Relaxed crystal structures

Mn2SnO4 (Cmmm), relaxed in r2SCAN+U:
{"group": "Cmmm", "cell": {"a": 6.337, "b": 9.024, "c": 3.147}, "sites": [["Sn", "2a", 0, 0, 0], ["Mn", "4f", 0.25, 0.25, 0.5], ["O", "4h", 0.2156, 0, 0.5], ["O", "4i", 0, 0.2281, 0]]}

LiMn2InO4 (Cmmm), relaxed in r2SCAN+U:
{"group": "Cmmm", "cell": {"a": 6.221, "b": 8.917, "c": 3.169}, "sites": [["In", "2a", 0, 0, 0], ["Li", "2b", 0.5, 0, 0], ["Mn", "4f", 0.25, 0.25, 0.5], ["O", "4h", 0.2427, 0, 0.5], ["O", "4i", 0, 0.2456, 0]]}

LiMn2ScO4 (Cmmm), relaxed in r2SCAN+U:
{"group": "Cmmm", "cell": {"a": 6.173, "b": 8.796, "c": 3.13}, "sites": [["Sc", "2a", 0, 0, 0], ["Li", "2b", 0.5, 0, 0], ["Mn", "4f", 0.25, 0.25, 0.5], ["O", "4h", 0.2332, 0, 0.5], ["O", "4i", 0, 0.2418, 0]]}

MnFeO3 (C2), relaxed in PBE+U:
{"group": "C2", "cell": {"a": 9.182, "b": 4.97, "c": 5.355, "beta": 119.93}, "sites": [["Mn", "4c", 0.1046, 0.254, 0.3078], ["Fe", "4c", 0.1083, 0.7593, 0.8126], ["O", "2a", 0, 0.5461, 0], ["O", "4c", 0.1682, 0.0951, 0.035], ["O", "2b", 0, 0.4366, 0.5], ["O", "4c", 0.141, 0.9123, 0.4887]]}

MnTcO3 (R3c), relaxed in PBE+U:
{"group": "R3c", "cell": {"a": 5.335, "c": 13.76}, "sites": [["Mn", "6a", 0, 0, 0.288], ["Tc", "6a", 0, 0, 0.0058], ["O", "18b", 0.0526, 0.3411, 0.0833]]}

CaZnMn2O4 (Cmmm), relaxed in PBE+U:
{"group": "Cmmm", "cell": {"a": 6.373, "b": 9.044, "c": 3.244}, "sites": [["Zn", "2a", 0, 0, 0], ["Ca", "2b", 0.5, 0, 0], ["Mn", "4f", 0.25, 0.25, 0.5], ["O", "4h", 0.2372, 0, 0.5], ["O", "4i", 0, 0.2418, 0]]}

MgCdMn2O4 (Cmmm), relaxed in PBE+U:
{"group": "Cmmm", "cell": {"a": 6.429, "b": 9.042, "c": 3.173}, "sites": [["Mg", "2a", 0, 0, 0], ["Cd", "2b", 0.5, 0, 0], ["Mn", "4f", 0.25, 0.25, 0.5], ["O", "4h", 0.2283, 0, 0.5], ["O", "4i", 0, 0.2389, 0]]}

NaMn2ScO4 (Cmmm), relaxed in r2SCAN+U:
{"group": "Cmmm", "cell": {"a": 6.386, "b": 8.944, "c": 3.136}, "sites": [["Sc", "2a", 0, 0, 0], ["Na", "2b", 0.5, 0, 0], ["Mn", "4f", 0.25, 0.25, 0.5], ["O", "4h", 0.2228, 0, 0.5], ["O", "4i", 0, 0.2376, 0]]}
